Relaxed surfaces of Zr33C30Au10Pd2 (P3)

Miller indices refer to the conventional cell with roughly a = 5.8 Å, c = 36.7 Å. A slab's termination, or an adsorbate's site, needn't be the most stable one. Unless it was free, the lattice is the bulk crystal's, which may come from another functional.

A (0001) slab (10 Au, 30 C, 2 Pd and 33 Zr atoms), relaxed in RPBE with the first 60 atoms held:
75
Lattice="5.8202 0 0 -2.9101 5.0404 0 0 0 49.5495" pbc="T T F"
C 0 0 11.206
C 0 3.36 11.205
C 2.91 1.68 11.279
Zr 1.941 0.001 12.729
Zr 4.849 1.68 12.729
Zr 1.94 3.359 12.729
C 3.88 0 14.021
C 0.97 1.68 14.021
C -1.94 3.36 14.021
Zr 0 0 15.409
Zr 2.91 1.68 15.413
Zr 0 3.36 15.409
C 1.941 0.001 16.759
C 4.849 1.68 16.759
C 1.94 3.36 16.759
Zr 3.88 0 18.116
Zr 0.97 1.68 18.116
Zr -1.94 3.361 18.116
C 0 0 19.484
C 2.91 1.68 19.484
C 0 3.36 19.484
Zr 1.94 0 20.836
Zr -0.97 1.68 20.836
Zr 1.94 3.36 20.836
C 3.88 0 22.203
C 0.97 1.68 22.203
C -1.94 3.36 22.203
Zr 0 0 23.562
Zr 2.91 1.68 23.562
Zr 0 3.36 23.562
C 1.94 0 24.922
C -0.97 1.68 24.922
C 1.94 3.36 24.922
Zr 3.88 0 26.288
Zr 0.97 1.68 26.288
Zr -1.94 3.36 26.288
C 0 0 27.642
C 2.91 1.68 27.642
C 0 3.36 27.641
Zr 1.94 0 29.008
Zr -0.97 1.68 29.008
Zr 1.94 3.36 29.008
C 3.88 0 30.366
C 0.97 1.681 30.366
C -1.939 3.36 30.366
Zr 0 0 31.715
Zr 2.91 1.68 31.714
Zr 0 3.36 31.711
C -0.969 1.681 33.104
C 1.939 3.36 33.104
C -0.97 5.04 33.104
Zr 3.88 0 34.395
Zr 0.97 1.68 34.395
Zr -1.94 3.36 34.395
C 0 3.36 35.844
C 0 0 35.919
C 2.91 1.68 35.918
Zr -0.95 1.714 37.058
Zr 1.901 3.361 37.058
Zr -0.951 5.006 37.058
Au -0.125 1.68 7.506
Au 1.518 4.092 7.506
Au -1.392 4.309 7.506
Au 2.91 1.68 7.782
Zr 3.869 0.02 10.083
Zr 0.993 1.68 10.083
Zr 3.869 3.341 10.083
Pd 0 3.36 39.392
Au 4.278 0.679 39.55
Au 1.359 0.996 39.55
Au 3.093 3.366 39.55
Pd 0 0 41.947
Au -1.435 2.503 42.08
Au 1.46 2.546 42.08
Au -0.025 5.032 42.08

A (0001) slab with H added as an adsorbate (10 Au, 30 C, 1 H, 2 Pd and 33 Zr atoms), relaxed in RPBE with the first 67 atoms held:
76
Lattice="5.8202 0 0 -2.9101 5.0404 0 0 0 49.5495" pbc="T T F"
Au -0.125 1.68 6.256
Au 1.518 4.092 6.256
Au -1.392 4.309 6.256
Au 2.91 1.68 6.532
Zr 3.869 0.02 8.833
Zr 0.993 1.68 8.833
Zr 3.869 3.341 8.833
C 0 0 9.956
C 2.91 1.68 10.029
C 0 3.36 9.955
Zr 1.941 0.001 11.479
Zr 4.849 1.68 11.479
Zr 1.94 3.359 11.479
C 3.88 0 12.771
C 0.97 1.68 12.771
C -1.94 3.36 12.771
Zr 0 0 14.159
Zr 2.91 1.68 14.163
Zr 0 3.36 14.159
C 1.941 0.001 15.509
C 4.849 1.68 15.509
C 1.94 3.36 15.509
Zr 3.88 0 16.866
Zr 0.97 1.68 16.866
Zr -1.94 3.361 16.866
C 0 0 18.234
C 2.91 1.68 18.234
C 0 3.36 18.234
Zr 1.94 0 19.586
Zr -0.97 1.68 19.586
Zr 1.94 3.36 19.586
C 3.88 0 20.953
C 0.97 1.68 20.953
C -1.94 3.36 20.953
Zr 0 0 22.312
Zr 2.91 1.68 22.312
Zr 0 3.36 22.312
C 1.94 0 23.672
C -0.97 1.68 23.672
C 1.94 3.36 23.672
Zr 3.88 0 25.038
Zr 0.97 1.68 25.038
Zr -1.94 3.36 25.038
C 0 0 26.392
C 2.91 1.68 26.392
C 0 3.36 26.391
Zr 1.94 0 27.758
Zr -0.97 1.68 27.758
Zr 1.94 3.36 27.758
C 3.88 0 29.116
C 0.97 1.681 29.116
C -1.939 3.36 29.116
Zr 0 0 30.465
Zr 2.91 1.68 30.464
Zr 0 3.36 30.461
C -0.969 1.681 31.854
C 1.939 3.36 31.854
C -0.97 5.04 31.854
Zr 3.88 0 33.145
Zr 0.97 1.68 33.145
Zr -1.94 3.36 33.145
C 0 3.36 34.594
C 0 0 34.669
C 2.91 1.68 34.668
Zr -0.95 1.714 35.808
Zr 1.901 3.361 35.808
Zr -0.951 5.006 35.808
Pd 0 3.36 38.175
Au 4.264 0.691 38.306
Au 1.376 1.003 38.306
Au 3.09 3.347 38.306
Pd 0 0 40.693
Au -1.436 2.503 40.866
Au 1.46 2.546 40.866
Au -0.025 5.032 40.866
H 0 0 42.244

A (0001) slab with OH added as an adsorbate (10 Au, 30 C, 1 H, 1 O, 2 Pd and 33 Zr atoms), relaxed in RPBE with the first 68 atoms held:
77
Lattice="5.8202 0 0 -2.9101 5.0404 0 0 0 49.5495" pbc="T T F"
Au -1.435 2.503 6.219
Au 1.46 2.546 6.219
Au -0.025 5.032 6.219
Pd 0 0 6.353
Au 4.278 0.679 8.75
Au 1.359 0.996 8.75
Au 3.093 3.366 8.75
Pd 0 3.36 8.908
Zr -0.95 1.714 11.241
Zr 1.901 3.361 11.241
Zr -0.951 5.006 11.241
C 0 0 12.381
C 2.91 1.68 12.381
C 0 3.36 12.456
Zr 3.88 0 13.905
Zr 0.97 1.68 13.905
Zr -1.94 3.36 13.905
C -0.969 1.681 15.195
C 1.939 3.36 15.195
C -0.97 5.04 15.195
Zr 0 0 16.585
Zr 2.91 1.68 16.585
Zr 0 3.36 16.588
C 3.88 0 17.933
C 0.97 1.681 17.933
C -1.939 3.36 17.933
Zr 1.94 0 19.292
Zr -0.97 1.68 19.292
Zr 1.94 3.36 19.292
C 0 0 20.658
C 2.91 1.68 20.658
C 0 3.36 20.658
Zr 3.88 0 22.011
Zr 0.97 1.68 22.011
Zr -1.94 3.36 22.011
C 1.94 0 23.378
C -0.97 1.68 23.378
C 1.94 3.36 23.378
Zr 0 0 24.737
Zr 2.91 1.68 24.737
Zr 0 3.36 24.737
C 3.88 0 26.096
C 0.97 1.68 26.096
C -1.94 3.36 26.096
Zr 1.94 0 27.464
Zr -0.97 1.68 27.464
Zr 1.94 3.36 27.464
C 0 0 28.816
C 2.91 1.68 28.816
C 0 3.36 28.816
Zr 3.88 0 30.183
Zr 0.97 1.68 30.183
Zr -1.94 3.361 30.183
C 1.941 0.001 31.541
C 4.849 1.68 31.541
C 1.94 3.36 31.541
Zr 0 0 32.891
Zr 2.91 1.68 32.886
Zr 0 3.36 32.89
C 3.88 0 34.278
C 0.97 1.68 34.278
C -1.94 3.36 34.278
Zr 1.941 0.001 35.57
Zr 4.849 1.68 35.57
Zr 1.94 3.359 35.57
C 2.91 1.68 37.021
C 0 0 37.093
C 0 3.36 37.095
Zr 3.833 0.002 38.216
Zr -1.923 3.393 38.211
Zr 1.007 1.636 38.255
Au 1.987 0.054 40.507
Au 5.045 0.212 40.72
Au 3.319 2.506 40.763
Au 0.524 2.78 40.786
O -0.523 4.063 42.575
H 0.105 4.581 43.11

A (0001) slab with OH added as an adsorbate (10 Au, 30 C, 1 H, 1 O, 2 Pd and 33 Zr atoms), relaxed in RPBE with the first 68 atoms held:
77
Lattice="5.8202 0 0 -2.9101 5.0404 0 0 0 49.5495" pbc="T T F"
Au -1.435 2.503 6.219
Au 1.46 2.546 6.219
Au -0.025 5.032 6.219
Pd 0 0 6.353
Au 4.278 0.679 8.75
Au 1.359 0.996 8.75
Au 3.093 3.366 8.75
Pd 0 3.36 8.908
Zr -0.95 1.714 11.241
Zr 1.901 3.361 11.241
Zr -0.951 5.006 11.241
C 0 0 12.381
C 2.91 1.68 12.381
C 0 3.36 12.456
Zr 3.88 0 13.905
Zr 0.97 1.68 13.905
Zr -1.94 3.36 13.905
C -0.969 1.681 15.195
C 1.939 3.36 15.195
C -0.97 5.04 15.195
Zr 0 0 16.585
Zr 2.91 1.68 16.585
Zr 0 3.36 16.588
C 3.88 0 17.933
C 0.97 1.681 17.933
C -1.939 3.36 17.933
Zr 1.94 0 19.292
Zr -0.97 1.68 19.292
Zr 1.94 3.36 19.292
C 0 0 20.658
C 2.91 1.68 20.658
C 0 3.36 20.658
Zr 3.88 0 22.011
Zr 0.97 1.68 22.011
Zr -1.94 3.36 22.011
C 1.94 0 23.378
C -0.97 1.68 23.378
C 1.94 3.36 23.378
Zr 0 0 24.737
Zr 2.91 1.68 24.737
Zr 0 3.36 24.737
C 3.88 0 26.096
C 0.97 1.68 26.096
C -1.94 3.36 26.096
Zr 1.94 0 27.464
Zr -0.97 1.68 27.464
Zr 1.94 3.36 27.464
C 0 0 28.816
C 2.91 1.68 28.816
C 0 3.36 28.816
Zr 3.88 0 30.183
Zr 0.97 1.68 30.183
Zr -1.94 3.361 30.183
C 1.941 0.001 31.541
C 4.849 1.68 31.541
C 1.94 3.36 31.541
Zr 0 0 32.891
Zr 2.91 1.68 32.886
Zr 0 3.36 32.89
C 3.88 0 34.278
C 0.97 1.68 34.278
C -1.94 3.36 34.278
Zr 1.941 0.001 35.57
Zr 4.849 1.68 35.57
Zr 1.94 3.359 35.57
C 2.91 1.68 37.021
C 0 0 37.093
C 0 3.36 37.095
Zr 3.879 0.024 38.226
Zr 0.992 1.669 38.226
Zr 3.86 3.347 38.226
Au 2.91 1.68 40.476
Au -0.161 1.66 40.768
Au 1.553 4.071 40.768
Au -1.392 4.35 40.768
O 0 3.36 42.553
H 0 3.36 43.528

A (0001) slab (10 Au, 30 C, 2 Pd and 33 Zr atoms), relaxed in RPBE with the first 68 atoms held:
75
Lattice="5.8202 0 0 -2.9101 5.0404 0 0 0 49.5495" pbc="T T F"
Au -1.435 2.503 6.219
Au 1.46 2.546 6.219
Au -0.025 5.032 6.219
Pd 0 0 6.353
Au 4.278 0.679 8.75
Au 1.359 0.996 8.75
Au 3.093 3.366 8.75
Pd 0 3.36 8.908
Zr -0.95 1.714 11.241
Zr 1.901 3.361 11.241
Zr -0.951 5.006 11.241
C 0 0 12.381
C 2.91 1.68 12.381
C 0 3.36 12.456
Zr 3.88 0 13.905
Zr 0.97 1.68 13.905
Zr -1.94 3.36 13.905
C -0.969 1.681 15.195
C 1.939 3.36 15.195
C -0.97 5.04 15.195
Zr 0 0 16.585
Zr 2.91 1.68 16.585
Zr 0 3.36 16.588
C 3.88 0 17.933
C 0.97 1.681 17.933
C -1.939 3.36 17.933
Zr 1.94 0 19.292
Zr -0.97 1.68 19.292
Zr 1.94 3.36 19.292
C 0 0 20.658
C 2.91 1.68 20.658
C 0 3.36 20.658
Zr 3.88 0 22.011
Zr 0.97 1.68 22.011
Zr -1.94 3.36 22.011
C 1.94 0 23.378
C -0.97 1.68 23.378
C 1.94 3.36 23.378
Zr 0 0 24.737
Zr 2.91 1.68 24.737
Zr 0 3.36 24.737
C 3.88 0 26.096
C 0.97 1.68 26.096
C -1.94 3.36 26.096
Zr 1.94 0 27.464
Zr -0.97 1.68 27.464
Zr 1.94 3.36 27.464
C 0 0 28.816
C 2.91 1.68 28.816
C 0 3.36 28.816
Zr 3.88 0 30.183
Zr 0.97 1.68 30.183
Zr -1.94 3.361 30.183
C 1.941 0.001 31.541
C 4.849 1.68 31.541
C 1.94 3.36 31.541
Zr 0 0 32.891
Zr 2.91 1.68 32.886
Zr 0 3.36 32.89
C 3.88 0 34.278
C 0.97 1.68 34.278
C -1.94 3.36 34.278
Zr 1.941 0.001 35.57
Zr 4.849 1.68 35.57
Zr 1.94 3.359 35.57
C 2.91 1.68 37.021
C 0 0 37.093
C 0 3.36 37.095
Zr 3.847 0.009 38.219
Zr 0.995 1.655 38.22
Zr -1.931 3.377 38.217
Au -0.979 5.015 40.432
Au 3.327 2.388 40.794
Au 0.408 2.59 40.818
Au 2.049 5.002 40.814
